Relaxed structures from a DFT study of B on Si's site next to N on Si's site in Si (Fd-3m)

They can include metastable forms, forms that only their symmetry keeps from distorting, and reference structures, such as a clean host or a free molecule. Many lattices were held, and may come from another functional. Learned potentials proposed many of the starting structures, and made any amorphous part.

A supercell with the defect (1 B, 1 N and 214 Si atoms, charge -1, net moment 1 μB), relaxed in r2SCAN:
216
Lattice="16.3327 0 0 0 0 16.3327 0 -16.3327 0" pbc="T T T"
Si 11.595 -15.65 0.652
Si 0.684 -15.648 0.669
Si 6.13 -15.649 0.687
Si 3.407 -12.926 0.695
Si 8.86 -12.931 0.684
Si 14.301 -12.938 0.668
Si 0.684 -10.202 0.687
Si 6.128 -10.205 0.684
Si 11.58 -10.21 0.679
Si 3.401 -7.473 0.684
Si 8.85 -7.483 0.677
Si 14.299 -7.472 0.651
Si 6.123 -4.753 0.679
Si 11.576 -4.756 0.656
Si 0.683 -4.737 0.652
Si 3.395 -2.031 0.667
Si 8.861 -2.033 0.651
Si 14.301 -2.032 0.662
Si 10.225 -14.302 2.035
Si 15.657 -14.296 2.039
Si 7.489 -11.573 2.045
Si 12.939 -11.583 2.037
Si 10.21 -8.851 2.037
Si 4.76 -8.844 2.045
Si 15.651 -8.843 2.045
Si 2.031 -6.107 2.035
Si 7.482 -6.122 2.037
Si 12.931 -6.128 2.021
Si 4.749 -3.394 2.037
Si 10.205 -3.402 2.021
Si 15.652 -3.397 2.03
Si 2.037 -0.676 2.039
Si 7.49 -0.682 2.045
Si 12.936 -0.681 2.03
Si 4.768 -14.292 2.054
Si 2.041 -11.565 2.054
Si 3.395 -15.654 3.412
Si 8.853 -15.656 3.41
Si 14.294 -15.658 3.402
Si 0.679 -12.938 3.412
Si 6.128 -12.932 3.417
Si 11.582 -12.942 3.41
Si 3.401 -10.205 3.417
Si 8.85 -10.212 3.406
Si 14.299 -10.237 3.417
Si 0.677 -7.48 3.41
Si 6.121 -7.483 3.406
Si 11.572 -7.492 3.396
Si 3.391 -4.751 3.41
Si 8.841 -4.76 3.396
Si 14.29 -4.77 3.385
Si 0.675 -2.039 3.402
Si 6.095 -2.034 3.417
Si 11.563 -2.043 3.385
Si 12.914 -3.419 4.735
Si 2.037 -14.296 4.775
Si 7.48 -14.302 4.782
Si 12.94 -14.307 4.78
Si 4.76 -11.573 4.779
Si 10.21 -11.582 4.765
Si 15.649 -11.617 4.81
Si 2.031 -8.853 4.782
Si 7.481 -8.851 4.766
Si 12.931 -8.866 4.759
Si 4.751 -6.123 4.765
Si 10.2 -6.133 4.755
Si 15.643 -6.118 4.769
Si 2.026 -3.392 4.78
Si 7.467 -3.402 4.759
Si 4.715 -0.683 4.81
Si 10.214 -0.69 4.769
Si 15.645 -0.688 4.771
Si 0.675 -15.658 6.138
Si 11.583 -15.669 6.14
Si 3.395 -12.937 6.143
Si 8.854 -12.942 6.138
Si 6.123 -10.21 6.137
Si 11.576 -10.232 6.132
Si 3.391 -7.479 6.138
Si 8.84 -7.493 6.128
Si 14.29 -7.503 6.119
Si 6.101 -4.756 6.132
Si 11.558 -4.775 6.114
Si 0.664 -4.749 6.14
Si 14.264 -2.069 6.1
Si 8.829 -2.043 6.119
Si 6.095 -15.652 6.152
Si 14.306 -13.015 6.207
Si 0.681 -10.238 6.152
Si 3.317 -2.026 6.206
Si 4.717 -14.308 7.53
Si 10.225 -14.307 7.496
Si 2.025 -11.615 7.53
Si 7.482 -11.583 7.495
Si 12.944 -11.598 7.499
Si 4.749 -8.851 7.495
Si 10.204 -8.866 7.486
Si 15.651 -8.858 7.491
Si 12.914 -6.152 7.469
Si 2.026 -6.108 7.496
Si 7.467 -6.129 7.486
Si 4.734 -3.389 7.499
Si 10.181 -3.419 7.469
Si 15.613 -3.393 7.495
Si 7.475 -0.682 7.491
Si 12.939 -0.719 7.495
Si 15.662 -14.422 7.611
Si 1.911 -0.67 7.612
Si 11.563 -7.503 8.846
Si 8.829 -4.77 8.846
Si 14.264 -4.789 8.821
Si 11.544 -2.068 8.821
Si 8.846 -15.659 8.85
Si 3.324 -15.636 8.926
Si 0.697 -13.008 8.926
Si 11.651 -13.016 8.864
Si 6.111 -12.938 8.858
Si 3.394 -10.222 8.858
Si 8.861 -10.237 8.856
Si 14.3 -10.227 8.856
Si 0.674 -7.487 8.85
Si 6.095 -7.472 8.856
Si 3.317 -4.682 8.864
Si 6.106 -2.033 8.856
Si 14.437 -15.998 8.994
Si 0.334 -1.896 8.994
N 15.319 -1.013 9.874
Si 13.056 -14.424 10.218
Si 7.484 -14.296 10.212
Si 4.764 -11.569 10.223
Si 10.255 -11.617 10.205
Si 15.658 -11.594 10.214
Si 12.936 -8.858 10.206
Si 2.037 -8.849 10.212
Si 7.489 -8.844 10.206
Si 4.716 -6.078 10.205
Si 10.214 -6.118 10.198
Si 15.645 -6.117 10.2
Si 7.475 -3.397 10.206
Si 12.94 -3.393 10.17
Si 1.909 -3.276 10.218
Si 4.738 -0.675 10.214
Si 10.215 -0.688 10.2
Si 1.952 -14.381 10.404
Si 14.439 -1.894 11.227
Si 11.58 -15.658 11.564
Si 6.114 -15.65 11.573
Si 14.367 -13.008 11.587
Si 3.4 -12.932 11.58
Si 8.855 -12.938 11.568
Si 0.683 -10.219 11.573
Si 6.13 -10.203 11.573
Si 11.595 -10.237 11.571
Si 3.395 -7.478 11.568
Si 8.853 -7.48 11.566
Si 14.293 -7.487 11.563
Si 0.675 -4.753 11.564
Si 6.096 -4.738 11.571
Si 11.583 -4.749 11.552
Si 3.324 -1.966 11.587
Si 8.846 -2.039 11.563
B 0.979 -15.354 11.873
Si 15.846 -14.38 12.84
Si 15.666 -3.275 12.797
Si 13.058 -0.667 12.797
Si 1.952 -0.486 12.84
Si 4.769 -14.277 12.943
Si 10.22 -14.295 12.926
Si 2.055 -11.564 12.943
Si 7.499 -11.565 12.929
Si 12.973 -11.615 12.914
Si 10.226 -8.853 12.919
Si 4.768 -8.834 12.929
Si 15.656 -8.849 12.925
Si 2.038 -6.113 12.926
Si 7.48 -6.107 12.919
Si 12.94 -6.107 12.914
Si 4.718 -3.359 12.914
Si 10.225 -3.392 12.914
Si 7.484 -0.677 12.925
Si 14.368 -15.633 14.215
Si 14.308 -4.682 14.206
Si 0.699 -1.964 14.215
Si 11.65 -2.024 14.206
Si 8.855 -15.653 14.284
Si 3.401 -15.643 14.289
Si 0.69 -12.932 14.289
Si 6.138 -12.926 14.296
Si 11.586 -12.937 14.285
Si 3.407 -10.194 14.296
Si 8.86 -10.204 14.29
Si 14.3 -10.221 14.284
Si 0.679 -7.478 14.284
Si 6.128 -7.473 14.29
Si 11.581 -7.479 14.279
Si 8.854 -4.751 14.279
Si 3.396 -4.747 14.285
Si 6.112 -2.032 14.283
Si 12.974 -14.306 15.606
Si 10.223 -11.573 15.648
Si 12.939 -8.851 15.637
Si 7.489 -8.843 15.648
Si 4.76 -6.11 15.648
Si 10.21 -6.123 15.638
Si 15.651 -6.078 15.603
Si 2.027 -3.359 15.606
Si 7.482 -3.394 15.637
Si 12.944 -3.388 15.622
Si 10.255 -0.682 15.603
Si 15.659 -0.673 15.627
Si 2.056 -14.277 15.655
Si 7.499 -14.292 15.656
Si 4.768 -11.565 15.656
Si 15.667 -11.567 15.652
Si 2.041 -8.834 15.656
Si 4.766 -0.666 15.652

A supercell with the defect (1 B, 1 N and 62 Si atoms, charge -1, net moment 1 μB), relaxed in HSE06:
64
Lattice="10.8884 0 0 0 0 10.8885 0 -10.8885 0" pbc="T T T"
Si 3.548 -1.897 0.34
Si 0.675 -10.209 0.681
Si 3.468 -7.562 0.696
Si 8.856 -7.476 0.693
Si 6.124 -4.769 0.681
Si 0.695 -4.749 0.679
Si 8.77 -1.976 0.696
B 6.427 -9.906 0.998
Si 4.784 -3.288 1.915
Si 2.157 -0.66 1.914
Si 4.959 -8.924 1.96
Si 2.076 -6.146 2.015
Si 10.186 -3.368 2.015
Si 7.408 -0.485 1.961
Si 10.227 -8.83 2.057
Si 7.502 -6.106 2.057
Si 3.474 -10.189 3.338
Si 3.422 -4.722 3.334
Si 0.722 -2.022 3.334
Si 6.144 -1.97 3.338
Si 8.855 -10.195 3.413
Si 0.709 -7.479 3.413
Si 6.138 -7.477 3.413
Si 8.854 -4.735 3.413
Si 2.079 -8.869 4.743
Si 2.028 -3.416 4.711
Si 7.463 -3.365 4.743
Si 4.762 -0.682 4.749
Si 7.502 -8.83 4.781
Si 4.767 -6.107 4.767
Si 10.206 -6.126 4.764
Si 10.226 -0.677 4.767
Si 0.696 -10.207 6.145
Si 6.125 -10.208 6.127
Si 0.674 -4.77 6.118
Si 6.126 -4.748 6.145
Si 3.377 -2.067 6.085
Si 3.421 -7.548 6.165
Si 8.854 -7.479 6.161
Si 8.785 -2.023 6.165
Si 10.187 -8.872 7.527
Si 2.029 -6.168 7.472
Si 7.461 -6.145 7.527
Si 4.721 -3.398 7.49
Si 10.165 -3.415 7.472
Si 2.047 -0.723 7.49
Si 4.767 -8.962 7.59
Si 7.37 -0.677 7.589
Si 3.379 -4.803 8.827
Si 0.641 -2.065 8.828
Si 8.775 -10.198 8.923
Si 0.724 -7.551 8.868
Si 6.134 -7.558 8.923
Si 8.782 -4.721 8.868
Si 3.54 -10.557 8.989
Si 5.775 -1.904 8.989
N 4.434 -1.01 9.871
Si 2.15 -8.973 10.215
Si 4.757 -6.14 10.206
Si 10.218 -6.115 10.208
Si 2.048 -3.396 10.169
Si 7.36 -3.295 10.215
Si 10.192 -0.687 10.206
Si 7.406 -8.926 10.405

A supercell with the defect (1 B, 1 N and 62 Si atoms, charge -1, net moment 1 μB), relaxed in PBEsol:
64
Lattice="10.8884 0 0 0 0 10.8885 0 -10.8885 0" pbc="T T T"
Si 3.55 -1.894 0.347
Si 0.676 -10.208 0.681
Si 3.462 -7.563 0.693
Si 8.858 -7.475 0.694
Si 0.694 -4.75 0.678
Si 6.125 -4.768 0.681
Si 8.769 -1.982 0.693
B 6.44 -9.893 1.011
Si 4.783 -3.284 1.913
Si 2.16 -0.662 1.912
Si 4.949 -8.932 1.953
Si 2.074 -6.147 2.013
Si 10.186 -3.37 2.013
Si 7.401 -0.495 1.953
Si 10.227 -8.832 2.057
Si 7.501 -6.107 2.056
Si 3.471 -10.19 3.341
Si 3.421 -4.72 3.329
Si 0.724 -2.023 3.328
Si 6.142 -1.972 3.342
Si 8.851 -10.193 3.409
Si 0.71 -7.479 3.414
Si 6.14 -7.483 3.409
Si 8.854 -4.734 3.414
Si 2.079 -8.87 4.743
Si 2.026 -3.418 4.71
Si 7.463 -3.365 4.743
Si 7.5 -8.833 4.782
Si 4.765 -6.108 4.761
Si 10.206 -6.127 4.764
Si 4.76 -0.683 4.754
Si 10.226 -0.679 4.761
Si 0.694 -10.206 6.143
Si 6.124 -10.209 6.131
Si 0.676 -4.768 6.119
Si 6.127 -4.75 6.143
Si 3.374 -2.069 6.09
Si 3.422 -7.548 6.165
Si 8.855 -7.478 6.163
Si 8.785 -2.022 6.165
Si 10.187 -8.873 7.528
Si 2.028 -6.167 7.472
Si 7.46 -6.145 7.528
Si 4.728 -3.398 7.493
Si 10.166 -3.416 7.472
Si 2.046 -0.716 7.494
Si 4.76 -8.962 7.592
Si 7.37 -0.685 7.592
Si 3.379 -4.8 8.828
Si 0.643 -2.064 8.828
Si 8.775 -10.2 8.921
Si 0.726 -7.552 8.869
Si 6.132 -7.556 8.921
Si 8.781 -4.718 8.869
Si 3.54 -10.55 8.996
Si 5.782 -1.904 8.996
N 4.448 -0.996 9.885
Si 2.15 -8.974 10.207
Si 4.756 -6.139 10.207
Si 10.219 -6.114 10.198
Si 2.05 -3.394 10.173
Si 7.359 -3.294 10.207
Si 10.193 -0.687 10.207
Si 7.403 -8.93 10.4

A supercell with the defect (1 B, 1 N and 62 Si atoms, charge -1, net moment 1 μB), relaxed in RPBE:
64
Lattice="10.8884 0 0 0 0 10.8885 0 -10.8885 0" pbc="T T T"
Si 3.549 -1.896 0.356
Si 0.676 -10.208 0.68
Si 3.462 -7.561 0.693
Si 8.855 -7.478 0.691
Si 6.125 -4.768 0.68
Si 0.694 -4.75 0.678
Si 8.771 -1.982 0.693
B 6.429 -9.904 1.001
Si 4.782 -3.288 1.918
Si 2.156 -0.662 1.918
Si 4.947 -8.931 1.953
Si 2.074 -6.147 2.014
Si 10.186 -3.37 2.014
Si 7.401 -0.496 1.954
Si 10.225 -8.832 2.056
Si 7.501 -6.108 2.056
Si 3.47 -10.19 3.341
Si 3.423 -4.721 3.332
Si 0.722 -2.021 3.332
Si 6.143 -1.973 3.341
Si 8.85 -10.197 3.408
Si 0.709 -7.479 3.413
Si 6.136 -7.483 3.408
Si 8.853 -4.735 3.413
Si 2.078 -8.869 4.743
Si 2.027 -3.416 4.711
Si 7.463 -3.366 4.743
Si 7.499 -8.833 4.78
Si 4.766 -6.109 4.763
Si 10.206 -6.127 4.765
Si 4.761 -0.683 4.752
Si 10.224 -0.679 4.764
Si 0.694 -10.206 6.144
Si 6.124 -10.209 6.13
Si 0.676 -4.768 6.118
Si 6.126 -4.75 6.144
Si 3.377 -2.067 6.089
Si 3.421 -7.546 6.163
Si 8.854 -7.479 6.16
Si 8.787 -2.023 6.163
Si 10.187 -8.873 7.527
Si 2.029 -6.166 7.472
Si 7.46 -6.146 7.527
Si 4.728 -3.397 7.493
Si 10.167 -3.416 7.473
Si 2.048 -0.716 7.494
Si 4.761 -8.959 7.589
Si 7.374 -0.684 7.589
Si 3.381 -4.8 8.828
Si 0.644 -2.063 8.828
Si 8.775 -10.2 8.92
Si 6.133 -7.557 8.92
Si 0.724 -7.549 8.868
Si 8.783 -4.72 8.868
Si 3.54 -10.541 8.992
Si 5.791 -1.905 8.992
N 4.46 -0.984 9.896
Si 2.147 -8.97 10.207
Si 4.756 -6.14 10.207
Si 10.218 -6.115 10.201
Si 2.05 -3.394 10.174
Si 7.363 -3.298 10.207
Si 10.192 -0.687 10.207
Si 7.4 -8.932 10.399

A supercell with the defect (1 B, 1 N and 62 Si atoms, charge -1, net moment 1 μB), relaxed in r2SCAN:
64
Lattice="10.8884 0 0 0 0 10.8885 0 -10.8885 0" pbc="T T T"
Si 3.552 -1.892 0.35
Si 0.67 -10.213 0.679
Si 3.468 -7.56 0.698
Si 8.861 -7.472 0.696
Si 6.119 -4.775 0.679
Si 0.697 -4.747 0.675
Si 8.772 -1.976 0.698
B 6.422 -9.911 0.995
Si 4.785 -3.288 1.915
Si 2.157 -0.659 1.915
Si 4.955 -8.925 1.96
Si 2.073 -6.146 2.015
Si 10.186 -3.372 2.015
Si 7.408 -0.488 1.96
Si 10.229 -8.829 2.06
Si 7.503 -6.104 2.059
Si 3.472 -10.187 3.335
Si 3.422 -4.725 3.332
Si 0.719 -2.022 3.332
Si 6.145 -1.971 3.335
Si 8.858 -10.192 3.416
Si 0.709 -7.476 3.415
Si 6.141 -7.475 3.416
Si 8.856 -4.735 3.415
Si 2.075 -8.871 4.741
Si 2.026 -3.418 4.711
Si 7.461 -3.369 4.742
Si 4.756 -0.688 4.745
Si 7.503 -8.83 4.785
Si 4.766 -6.108 4.769
Si 10.202 -6.13 4.761
Si 10.225 -0.678 4.769
Si 0.698 -10.209 6.146
Si 6.12 -10.213 6.125
Si 0.67 -4.774 6.111
Si 6.123 -4.747 6.146
Si 3.376 -2.068 6.092
Si 3.419 -7.552 6.163
Si 8.856 -7.477 6.159
Si 8.781 -2.025 6.163
Si 10.186 -8.873 7.521
Si 2.024 -6.166 7.468
Si 7.46 -6.146 7.521
Si 4.73 -3.391 7.498
Si 10.166 -3.42 7.468
Si 2.054 -0.714 7.498
Si 4.767 -8.964 7.589
Si 7.369 -0.678 7.589
Si 3.377 -4.796 8.823
Si 0.648 -2.067 8.823
Si 8.774 -10.194 8.919
Si 0.721 -7.553 8.867
Si 6.138 -7.559 8.919
Si 8.78 -4.723 8.867
Si 3.544 -10.545 8.999
Si 5.787 -1.901 8.999
N 4.444 -1 9.882
Si 2.147 -8.971 10.22
Si 4.752 -6.144 10.197
Si 10.219 -6.114 10.203
Si 2.054 -3.39 10.174
Si 7.361 -3.298 10.22
Si 10.188 -0.692 10.197
Si 7.405 -8.927 10.405
